Relaxed surfaces of Ag2CdSiTe4 (I-42m)

Miller indices refer to the conventional cell with roughly a = 6.4 Å, c = 12.8 Å. A slab's termination, or an adsorbate's site, needn't be the most stable one. Unless it was free, the lattice is the bulk crystal's, which may come from another functional.

A (001) slab (4 Ag, 2 Cd, 2 Si and 8 Te atoms), relaxed in r2SCAN+rVV10 with the first 8 atoms held:
16
Lattice="6.2687 0 0 0 6.2687 0 0 0 25.3915" pbc="T T F"
Te 4.842 1.427 10.264
Te 1.427 4.842 10.264
Ag 3.134 0 11.885
Ag 0 3.134 11.885
Te 1.707 1.707 13.506
Te 4.561 4.561 13.506
Cd 0 0 15.038
Si 3.134 3.134 15.038
Te 1.397 1.397 7.164
Te 4.872 4.872 7.164
Cd 3.134 3.134 8.608
Si 0 0 8.68
Te 4.602 1.667 16.668
Te 1.667 4.602 16.668
Ag 3.134 0 18.011
Ag 0 3.134 18.011

A (103) slab (6 Ag, 3 Cd, 3 Si and 12 Te atoms), relaxed in r2SCAN+rVV10 with the first 10 atoms held:
24
Lattice="6.2687 0 0 -3.1344 11.322 0 0 0 24.4795" pbc="T T F"
Ag 3.134 10.475 10.296
Te 1.427 1.474 10.692
Si 0 3.513 11.169
Te 1.427 5.551 11.646
Ag 0 7.872 12.042
Te 1.707 9.96 12.594
Cd 3.134 0.91 12.915
Te 4.842 3.181 13.236
Ag 3.134 5.269 13.788
Te -1.707 7.59 14.183
Te 1.513 6.63 7.268
Te 1.552 10.687 7.96
Si 0.542 8.522 8.39
Te 5.125 3.835 8.95
Ag 3.711 1.534 9.24
Cd 3.202 5.829 9.428
Te -1.492 8.321 9.763
Si 3.248 9.724 14.625
Ag 0.622 3.554 14.879
Te 1.259 0.646 15.07
Cd 0.651 7.017 15.712
Ag 0.153 10.8 16.2
Te 2.179 4.888 16.466
Te 2.13 9.238 16.833
